Relaxed structures from a DFT study of a free-standing (111) film of 2 cation layers cut from polar orthorhombic (Pca21) ZrO2; polar axis c, with 1 × (F⁻ added on the positive face and O replaced by F on the negative face) per 46 Å² cell

They can include metastable forms, forms that only their symmetry keeps from distorting, and reference structures, such as a clean host or a free molecule. Many lattices were held, and may come from another functional. Learned potentials proposed many of the starting structures, and made any amorphous part.

A film (2 F, 15 O and 8 Zr atoms), relaxed in r2SCAN+rVV10:
25
Lattice="7.1749 0 0 3.5716 6.3778 0 0 0 19.9" pbc="T T F"
F 6.467 4.543 6.99
O 0.981 0.065 7.811
O 8.841 5.866 7.897
O 3.603 2.526 8.02
Zr 3.475 4.971 8.567
Zr 1.81 1.632 8.725
O 6.949 2.461 8.656
Zr 5.17 1.398 8.819
Zr 7.214 4.648 8.765
O 3.354 0.245 9.444
O 9.027 3.753 9.491
O 5.172 4.401 9.629
O 6.529 0.007 10.037
O 1.605 1.488 10.752
O 4.633 2.001 10.757
O 7.256 4.669 11.097
Zr 3.462 0.384 11.635
Zr 8.774 3.344 11.591
Zr 5.344 3.793 11.574
Zr 7.022 0.311 11.92
O 3.328 4.343 11.918
O 6.916 2.444 12.338
O 5.304 5.81 12.391
O 5.159 0.039 12.622
F 2.748 1.969 12.91

A film (2 F, 15 O and 8 Zr atoms), relaxed in r2SCAN+rVV10:
25
Lattice="7.1749 0 0 3.5716 6.3778 0 0 0 19.7" pbc="T T F"
F 8.416 3.382 7.016
O 1.027 0.053 7.518
O 8.818 5.877 7.659
O 3.665 2.573 7.806
Zr 3.474 4.954 8.295
Zr 1.77 1.729 8.367
Zr 5.13 1.385 8.616
O 6.857 2.499 8.612
Zr 7.354 4.589 8.626
O 3.353 0.222 9.166
O 5.187 4.428 9.338
O 9.12 3.805 9.388
O 10.12 6.363 9.775
O 1.616 1.511 10.452
O 4.585 2.002 10.535
O 7.269 4.646 10.8
Zr 3.433 0.372 11.348
Zr 5.339 3.782 11.287
Zr 8.796 3.305 11.405
Zr 7.015 0.293 11.656
O 3.354 4.32 11.739
O 6.906 2.436 12.086
O 5.31 5.799 12.102
O 5.145 0.002 12.327
F 2.711 1.916 12.684
